Relaxed structures: Fm-3m Pt(111) on Pm-3m LaCd(111)

4 cells of Pt(111) on 1 of LaCd(111), with [1-10] along [10-1]; the film is strained by −0.8% and −0.8% in the plane and +1.2% along its normal. The learned potential PET-MAD placed the film on the substrate, for up to three pairs of terminations. DFT then relaxed up to 6 Å on each side of the interface, with the rest of the substrate held and the rest of the film rigid, and the same atoms of each slab alone.

The interface (Cd6La6Pt24), relaxed in r2SCAN+rVV10:
36
Lattice="5.5229 0 0 -2.7614 4.7829 0 0 0 38.4" pbc="T T F"
Cd 0.004 3.183 6.558
La 2.76 1.587 7.437
Cd 2.758 4.779 8.344
La -0.006 3.186 9.696
Cd 2.758 1.596 10.749
La 0 0 11.864
Cd 0 3.189 12.992
La 2.76 1.594 14.33
Cd -2.759 4.779 14.981
La 0.007 3.182 16.519
Cd 2.766 1.588 18.095
La 2.758 4.781 18.2
Pt -0.006 3.188 19.256
Pt 1.394 0.814 20.461
Pt 4.115 0.808 20.478
Pt 2.75 3.163 20.461
Pt 5.511 0.003 22.731
Pt -1.374 2.409 22.715
Pt 1.35 2.406 22.72
Pt -0.015 4.763 22.715
Pt 0.015 1.585 25.011
Pt 2.776 1.582 25.034
Pt -1.363 3.972 25.01
Pt 1.393 3.971 25.01
Pt 1.435 0.762 27.292
Pt 4.197 0.762 27.292
Pt 0.054 3.153 27.292
Pt 2.816 3.153 27.292
Pt -1.326 2.356 29.568
Pt 1.436 2.356 29.568
Pt -2.706 4.747 29.568
Pt 0.055 4.747 29.568
Pt 0.055 1.562 31.884
Pt 2.817 1.562 31.884
Pt -1.325 3.954 31.884
Pt 1.436 3.954 31.884

The strained slab of Fm-3m Pt(111) alone (Pt24), relaxed in r2SCAN+rVV10:
24
Lattice="5.5229 0 0 -2.7614 4.7829 0 0 0 25.6" pbc="T T F"
Pt 1.243 0.879 7.079
Pt 4.005 0.879 7.08
Pt -0.138 3.271 7.079
Pt 2.624 3.271 7.079
Pt 2.665 0.056 9.393
Pt 5.427 0.056 9.393
Pt 1.285 2.448 9.393
Pt 4.046 2.448 9.393
Pt -0.022 1.607 11.671
Pt 2.739 1.607 11.671
Pt -1.403 3.999 11.671
Pt 1.358 3.999 11.671
Pt 1.38 0.797 13.938
Pt 4.141 0.797 13.938
Pt -0.001 3.189 13.938
Pt 2.76 3.189 13.938
Pt 0 0 16.214
Pt 2.761 0 16.214
Pt -1.381 2.391 16.214
Pt 1.38 2.391 16.214
Pt 0 1.598 18.53
Pt 2.761 1.598 18.53
Pt -1.381 3.99 18.53
Pt 1.381 3.99 18.53

The interface (Cd6La6Pt24), relaxed in r2SCAN+rVV10:
36
Lattice="5.5229 0 0 -2.7614 4.7829 0 0 0 38.4" pbc="T T F"
La 2.759 4.775 6.529
Cd -0.001 3.183 7.526
La 2.762 1.592 8.611
Cd 5.52 0 9.726
La -0.007 3.186 10.879
Cd 2.761 1.594 11.98
La 0 0 13.108
Cd 0.009 3.189 14.254
La 2.776 1.595 15.159
Cd 0.011 0.01 16.811
La 0.017 3.199 18.034
Cd 2.784 1.602 18.263
Pt -2.72 4.782 19.891
Pt 2.8 0.005 20.461
Pt -1.346 2.39 20.46
Pt 1.415 2.395 20.471
Pt 1.393 0.791 22.72
Pt 4.191 0.794 22.725
Pt 2.794 3.218 22.72
Pt 0.03 3.196 22.761
Pt -0.006 1.62 25.028
Pt 2.755 1.623 25.031
Pt -1.392 4.017 25.025
Pt 1.377 4.016 25.028
Pt 2.708 0.057 27.302
Pt 5.469 0.057 27.302
Pt 1.327 2.448 27.302
Pt 4.088 2.448 27.302
Pt 1.328 0.854 29.579
Pt 4.089 0.854 29.579
Pt -0.053 3.246 29.579
Pt 2.708 3.246 29.579
Pt -0.056 1.653 31.894
Pt 2.705 1.653 31.894
Pt -1.437 4.045 31.894
Pt 1.324 4.045 31.894
